Relaxed surfaces of Fe11Si5 (Pm-3m)

Miller indices refer to the conventional cell with roughly a = 5.5 Å. A slab's termination, or an adsorbate's site, needn't be the most stable one. Unless it was free, the lattice is the bulk crystal's, which may come from another functional.

A (100) slab (22 Fe and 10 Si atoms, net moment 36.8 μB), relaxed in RPBE with the first 20 atoms held:
32
Lattice="5.6085 0 0 0 5.6085 0 0 0 23.9384" pbc="T T F"
Fe 1.337 1.337 5.707
Fe 4.271 1.337 5.707
Fe 1.337 4.271 5.707
Fe 4.271 4.271 5.707
Fe 2.804 2.804 7.094
Si 2.804 0 7.236
Si 0 2.804 7.236
Si 0 0 7.266
Fe 1.386 1.386 8.591
Fe 4.223 1.386 8.591
Fe 1.386 4.223 8.591
Fe 4.223 4.223 8.591
Si 0 0 10.01
Fe 2.804 0 10.01
Fe 0 2.804 10.01
Si 2.804 2.804 10.01
Fe 1.386 1.386 11.428
Fe 4.223 1.386 11.428
Fe 1.386 4.223 11.428
Fe 4.223 4.223 11.428
Si 0 0 12.796
Si 2.804 0 12.792
Si 0 2.804 12.792
Fe 2.804 2.804 12.818
Fe 1.376 1.376 14.24
Fe 4.232 1.376 14.24
Fe 1.376 4.232 14.24
Fe 4.232 4.232 14.24
Si 2.804 2.804 15.478
Si 0 0 15.63
Fe 2.804 0 15.668
Fe 0 2.804 15.668

A (100) slab with S added as an adsorbate (22 Fe, 1 S and 10 Si atoms, net moment 36.6 μB), relaxed in RPBE with the first 20 atoms held:
33
Lattice="5.6085 0 0 0 5.6085 0 0 0 23.9384" pbc="T T F"
Si 0 0 5.796
Fe 2.804 0 5.757
Fe 0 2.804 5.757
Si 2.804 2.804 5.952
Fe 1.377 1.377 7.188
Fe 4.232 1.377 7.188
Fe 1.377 4.232 7.188
Fe 4.232 4.232 7.188
Si 0 0 8.624
Si 2.804 0 8.624
Si 0 2.804 8.624
Fe 2.804 2.804 8.624
Fe 1.386 1.386 10.01
Fe 4.223 1.386 10.01
Fe 1.386 4.223 10.01
Fe 4.223 4.223 10.01
Si 0 0 11.428
Fe 2.804 0 11.428
Fe 0 2.804 11.428
Si 2.804 2.804 11.428
Fe 1.392 1.392 12.866
Fe 4.216 1.392 12.866
Fe 1.392 4.216 12.866
Fe 4.216 4.216 12.866
Si 0 0 14.202
Si 2.804 0 14.21
Si 0 2.804 14.21
Fe 2.804 2.804 14.333
Fe 1.322 1.322 15.755
Fe 4.287 1.322 15.755
Fe 1.322 4.287 15.755
Fe 4.287 4.287 15.755
S 2.804 2.804 16.896
